Relaxed crystal structures

Al2SeF4 (Cmmm), relaxed in r2SCAN+rVV10:
{"group": "Cmmm", "cell": {"a": 6.195, "b": 8.325, "c": 3.621}, "sites": [["Al", "4e", 0.25, 0.25, 0], ["Se", "2a", 0, 0, 0], ["F", "4f", 0.25, 0.25, 0.5], ["F", "4i", 0, 0.3559, 0]]}

Al2SeF4 (Cmcm), relaxed in r2SCAN+rVV10:
{"group": "Cmcm", "cell": {"a": 3.658, "b": 17.172, "c": 6.967}, "sites": [["Al", "4a", 0, 0, 0], ["Al", "4c", 0, 0.1745, 0.25], ["Se", "4c", 0, 0.7538, 0.25], ["F", "4b", 0, 0.5, 0], ["F", "4c", 0, 0.9726, 0.25], ["F", "8f", 0, 0.1009, 0.0691]]}

Al2SeF4 (Fmmm), relaxed in r2SCAN+rVV10:
{"group": "Fmmm", "cell": {"a": 7.218, "b": 7.097, "c": 17.193}, "sites": [["Al", "8c", 0, 0.25, 0.25], ["Al", "8i", 0, 0, 0.0779], ["Se", "8g", 0.2595, 0, 0], ["F", "8f", 0.25, 0.25, 0.25], ["F", "8i", 0, 0, 0.2764], ["F", "16m", 0, 0.1824, 0.1492]]}

Al2SeF4 (P2/m), relaxed in r2SCAN+rVV10:
{"group": "P2/m", "cell": {"a": 6.997, "b": 3.636, "c": 33.005, "beta": 96.99}, "sites": [["Al", "1a", 0, 0, 0], ["Al", "1d", 0.5, 0, 0], ["Al", "2m", 0.0612, 0, 0.1077], ["Al", "2m", 0.5616, 0, 0.1073], ["Al", "2m", 0.1239, 0, 0.2152], ["Al", "2m", 0.622, 0, 0.2142], ["Al", "2m", 0.4349, 0, 0.3088], ["Al", "2n", 0.6273, 0.5, 0.3842], ["Al", "2m", 0.8181, 0, 0.4773], ["Se", "2n", 0.3067, 0.5, 0.3439], ["Se", "2m", 0.771, 0, 0.3528], ["Se", "2n", 0.5951, 0.5, 0.4539], ["Se", "2m", 0.1135, 0, 0.4515], ["F", "1b", 0, 0.5, 0], ["F", "1e", 0.5, 0.5, 0], ["F", "2m", 0.7561, 0, 0.0108], ["F", "2m", 0.0807, 0, 0.0538], ["F", "2m", 0.4803, 0, 0.0537], ["F", "2n", 0.0615, 0.5, 0.1078], ["F", "2n", 0.5613, 0.5, 0.1075], ["F", "2m", 0.3178, 0, 0.1183], ["F", "2m", 0.805, 0, 0.0963], ["F", "2m", 1.038, 0, 0.1615], ["F", "2m", 0.6471, 0, 0.161], ["F", "2n", 0.1225, 0.5, 0.2151], ["F", "2n", 0.6228, 0.5, 0.2148], ["F", "2m", 0.365, 0, 0.201], ["F", "2m", 0.8793, 0, 0.2278], ["F", "2m", 0.2266, 0, 0.2678], ["F", "2m", 0.5781, 0, 0.2671]]}

Al2SeF4 (C2/m), relaxed in r2SCAN+rVV10:
{"group": "C2/m", "cell": {"a": 18.185, "b": 3.668, "c": 6.857, "beta": 104.63}, "sites": [["Al", "2a", 0, 0, 0], ["Al", "2c", 0, 0, 0.5], ["Al", "4i", 0.1755, 0, 0.3712], ["Se", "4i", 0.2613, 0, 0.7338], ["F", "2b", 0, 0.5, 0], ["F", "2d", 0, 0.5, 0.5], ["F", "4i", 0.0296, 0, 0.7686], ["F", "4i", 0.0974, 0, 0.1391], ["F", "4i", 0.0984, 0, 0.4919]]}

Al2SeF4 (C2/m), relaxed in r2SCAN+rVV10:
{"group": "C2/m", "cell": {"a": 66.118, "b": 3.635, "c": 6.995, "beta": 95.4}, "sites": [["Al", "2a", 0, 0, 0], ["Al", "2c", 0, 0, 0.5], ["Al", "4i", 0.0536, 0, 0.0474], ["Al", "4i", 0.0534, 0, 0.5478], ["Al", "4i", 0.1071, 0, 0.0962], ["Al", "4i", 0.1066, 0, 0.5944], ["Al", "4i", 0.1537, 0, 0.3951], ["Al", "4i", 0.6916, 0, 0.5727], ["Al", "4i", 0.7364, 0, 0.8582], ["Se", "4i", 0.671, 0, 0.2596], ["Se", "4i", 0.1756, 0, 0.7225], ["Se", "4i", 0.7258, 0, 0.5349], ["Se", "4i", 0.2267, 0, 0.0602], ["F", "2b", 0, 0.5, 0], ["F", "2d", 0, 0.5, 0.5], ["F", "4i", 0.0054, 0, 0.7548], ["F", "4i", 0.0268, 0, 0.0739], ["F", "4i", 0.0267, 0, 0.4733], ["F", "4i", 0.5537, 0, 0.0477], ["F", "4i", 0.5535, 0, 0.5476], ["F", "4i", 0.0589, 0, 0.3026], ["F", "4i", 0.0479, 0, 0.7927], ["F", "4i", 0.0804, 0, 0.0171], ["F", "4i", 0.0801, 0, 0.6266], ["F", "4i", 0.6071, 0, 0.0948], ["F", "4i", 0.6069, 0, 0.5952], ["F", "4i", 0.1, 0, 0.3392], ["F", "4i", 0.1134, 0, 0.85], ["F", "4i", 0.1333, 0, 0.1922], ["F", "4i", 0.1329, 0, 0.5432]]}

Al2SeF4 (Cmcm), relaxed in r2SCAN+rVV10:
{"group": "Cmcm", "cell": {"a": 3.647, "b": 25.551, "c": 5.08}, "sites": [["Al", "4c", 0, 0.0495, 0.25], ["Al", "4c", 0, 0.852, 0.25], ["Se", "4c", 0, 0.2987, 0.25], ["F", "4a", 0, 0, 0], ["F", "4c", 0, 0.5493, 0.25], ["F", "8f", 0, 0.099, -0.0001]]}

Al2SeF4 (Amm2), relaxed in r2SCAN+rVV10:
{"group": "Amm2", "cell": {"a": 3.633, "b": 95.127, "c": 6.997}, "sites": [["Al", "4d", 0, 0.0175, 0.62], ["Al", "4e", 0.5, 0.043, 0.5102], ["Al", "4e", 0.5, 0.0796, 0.3704], ["Al", "4d", 0, 0.1066, 0.2559], ["Al", "4d", 0, 0.139, 0.0031], ["Al", "4d", 0, 0.139, 0.502], ["Al", "4d", 0, 0.1759, 0.0026], ["Al", "4d", 0, 0.1759, 0.5032], ["Al", "4d", 0, 0.213, 0.0029], ["Al", "4d", 0, 0.213, 0.5028], ["Al", "4d", 0, 0.25, 0.0029], ["Se", "2a", 0, 0, 0.8491], ["Se", "4e", 0.5, 0.0188, 0.3912], ["Se", "4d", 0, 0.0421, 0.7394], ["Se", "4e", 0.5, 0.0573, 0.245], ["Se", "4d", 0, 0.0896, 0.5475], ["Se", "4e", 0.5, 0.0956, 0.0943], ["F", "4d", 0, 0.1211, 0.0765], ["F", "4d", 0, 0.1206, 0.4294], ["F", "4e", 0.5, 0.1391, 0.0014], ["F", "4e", 0.5, 0.1387, 0.5019], ["F", "4d", 0, 0.1437, 0.2536], ["F", "4d", 0, 0.1345, 0.7517], ["F", "4d", 0, 0.1575, 0.9482], ["F", "4d", 0, 0.1574, 0.5575], ["F", "4e", 0.5, 0.1759, 0.003], ["F", "4e", 0.5, 0.1758, 0.5029], ["F", "4d", 0, 0.1722, 0.253], ["F", "4d", 0, 0.1798, 0.7528], ["F", "4d", 0, 0.1944, 0.053], ["F", "4d", 0, 0.1944, 0.4527], ["F", "4e", 0.5, 0.213, 0.0029], ["F", "4e", 0.5, 0.2129, 0.5028], ["F", "4d", 0, 0.2167, 0.2529], ["F", "4d", 0, 0.2093, 0.7529], ["F", "4d", 0, 0.2315, 0.9531], ["F", "4d", 0, 0.2315, 0.5527], ["F", "4e", 0.5, 0.25, 0.0029], ["F", "4d", 0, 0.2463, 0.2529]]}

Al2SeF4 (P21), relaxed in r2SCAN+rVV10:
{"group": "P2_1", "cell": {"a": 7.002, "b": 6.923, "c": 13.339, "beta": 90.81}, "sites": [["Al", "2a", 0.1001, 0.0001, 0.3622], ["Al", "2a", 0.1099, -0.0003, 0.6372], ["Al", "2a", 0.2377, 0.3621, 0.1341], ["Al", "2a", 0.2453, 0.3622, 0.8668], ["Al", "2a", 0.2554, 0.8613, 0.1306], ["Al", "2a", 0.2634, 0.8612, 0.869], ["Se", "2a", 0.185, 0.3337, 0.3255], ["Se", "2a", 0.1967, 0.333, 0.6745], ["Se", "2a", 0.2497, 0.8561, 0.4994], ["F", "2a", 0.0037, 0.812, 0.1134], ["F", "2a", 0.0126, 0.9135, 0.8854], ["F", "2a", 0.1972, 0.6144, 0.8511], ["F", "2a", 0.1996, 0.1108, 0.1082], ["F", "2a", 0.2343, 0.8994, 0.263], ["F", "2a", 0.2507, 0.8983, 0.7359], ["F", "2a", 0.2723, 0.4014, 0.0009], ["F", "2a", 0.2922, 0.6111, 0.1557], ["F", "2a", 0.2934, 0.8213, 0.0003], ["F", "2a", 0.3087, 0.1137, 0.8856], ["F", "2a", 0.4884, 0.3095, 0.1477], ["F", "2a", 0.4953, 0.4127, 0.8532]]}
